Relaxed structures: Pnma SrH2(011) on P63/m Ba4Ta2O9(10-10)

2 cells of SrH2(011) on 1 of Ba4Ta2O9(10-10), with [100] along [1-210]; the film is strained by −0.3% and −4.0% in the plane and +1.0% along its normal. The learned potential PET-MAD placed the film on the substrate, for up to three pairs of terminations. DFT then relaxed up to 6 Å on each side of the interface, with the rest of the substrate held and the rest of the film rigid, and the same atoms of each slab alone.

The strained slab of Pnma SrH2(011) alone (96 H and 48 Sr atoms), relaxed in r2SCAN+rVV10:
144
Lattice="6.0694 0 0 0 16.4172 0 0 0 33.6" pbc="T T F"
H 4.106 1.938 7.041
H 1.968 6.042 7.041
H 4.106 10.146 7.041
H 1.968 14.25 7.041
H 0.523 0.165 7.565
H 5.552 4.27 7.565
H 0.523 8.373 7.565
H 5.552 12.478 7.565
Sr 3.134 4.078 7.788
Sr 2.941 8.183 7.787
Sr 3.134 12.287 7.788
Sr 2.941 16.391 7.787
Sr 5.972 2.179 8.713
Sr 0.102 6.284 8.713
Sr 5.972 10.388 8.713
Sr 0.102 14.492 8.713
H 2.266 2.056 8.803
H 3.808 6.161 8.803
H 2.266 10.265 8.803
H 3.808 14.37 8.803
H 4.6 0.391 9.779
H 1.475 4.495 9.777
H 4.6 8.599 9.779
H 1.475 12.703 9.777
H 4.365 3.654 10.157
H 1.709 7.759 10.158
H 4.365 11.863 10.157
H 1.709 15.968 10.158
H 0.543 2.005 11.044
H 5.531 6.109 11.044
H 0.543 10.213 11.044
H 5.531 14.317 11.044
Sr 2.943 1.792 11.167
Sr 3.13 5.896 11.168
Sr 2.943 10.001 11.167
Sr 3.13 14.105 11.168
Sr 0.059 4.079 12.148
Sr 6.014 8.184 12.148
Sr 0.059 12.288 12.148
Sr 6.014 16.392 12.148
H 2.455 3.858 12.281
H 3.618 7.963 12.281
H 2.455 12.067 12.281
H 3.618 16.172 12.281
H 4.708 2.234 13.137
H 1.365 6.34 13.137
H 4.708 10.443 13.137
H 1.365 14.549 13.137
H 1.674 1.343 13.604
H 4.399 5.443 13.602
H 1.674 9.551 13.604
H 4.399 13.651 13.602
H 0.6 3.83 14.469
H 5.471 7.935 14.468
H 0.6 12.039 14.469
H 5.471 16.143 14.468
Sr 2.988 3.568 14.602
Sr 3.083 7.672 14.602
Sr 2.988 11.776 14.602
Sr 3.083 15.88 14.602
Sr 6.024 1.785 15.562
Sr 0.048 5.888 15.564
Sr 6.024 9.993 15.562
Sr 0.048 14.097 15.564
H 3.636 1.522 15.698
H 2.434 5.627 15.697
H 3.636 9.731 15.698
H 2.434 13.835 15.697
H 4.708 4.012 16.563
H 1.365 8.118 16.563
H 4.708 12.221 16.563
H 1.365 16.327 16.563
H 1.674 3.12 17.03
H 4.399 7.221 17.029
H 1.674 11.329 17.03
H 4.399 15.429 17.029
H 5.471 1.504 17.894
H 0.6 5.608 17.895
H 5.471 9.713 17.894
H 0.6 13.817 17.895
Sr 3.083 1.241 18.028
Sr 2.988 5.346 18.028
Sr 3.083 9.45 18.028
Sr 2.988 13.554 18.028
Sr 6.024 3.563 18.988
Sr 0.048 7.666 18.99
Sr 6.024 11.771 18.988
Sr 0.048 15.875 18.99
H 3.636 3.3 19.124
H 2.434 7.405 19.123
H 3.636 11.509 19.124
H 2.434 15.613 19.123
H 1.365 1.687 19.989
H 4.708 5.79 19.989
H 1.365 9.896 19.989
H 4.708 13.999 19.989
H 4.399 0.79 20.455
H 1.674 4.898 20.456
H 4.399 8.998 20.455
H 1.674 13.107 20.456
H 5.471 3.282 21.32
H 0.6 7.386 21.321
H 5.471 11.491 21.32
H 0.6 15.595 21.321
Sr 3.083 3.019 21.454
Sr 2.988 7.124 21.454
Sr 3.083 11.228 21.454
Sr 2.988 15.332 21.454
Sr 0.092 1.233 22.439
Sr 5.979 5.337 22.439
Sr 0.092 9.442 22.439
Sr 5.979 13.546 22.439
H 2.485 0.989 22.55
H 3.586 5.094 22.549
H 2.485 9.197 22.55
H 3.586 13.302 22.549
H 1.329 3.463 23.406
H 4.742 7.566 23.407
H 1.329 11.671 23.406
H 4.742 15.775 23.407
H 4.514 2.599 23.836
H 1.56 6.705 23.833
H 4.514 10.808 23.836
H 1.56 14.914 23.833
H 0.776 0.953 24.79
H 5.297 5.055 24.786
H 0.776 9.162 24.79
H 5.297 13.264 24.786
Sr 3.136 0.81 24.895
Sr 2.937 4.916 24.895
Sr 3.136 9.019 24.895
Sr 2.937 13.124 24.895
Sr 0.102 3.021 25.832
Sr 5.975 7.124 25.832
Sr 0.102 11.229 25.832
Sr 5.975 15.333 25.832
H 2.507 2.829 26.009
H 3.569 6.934 26.007
H 2.507 11.038 26.009
H 3.569 15.143 26.007
H 5.021 1.072 26.584
H 1.052 5.175 26.584
H 5.021 9.28 26.584
H 1.052 13.383 26.584
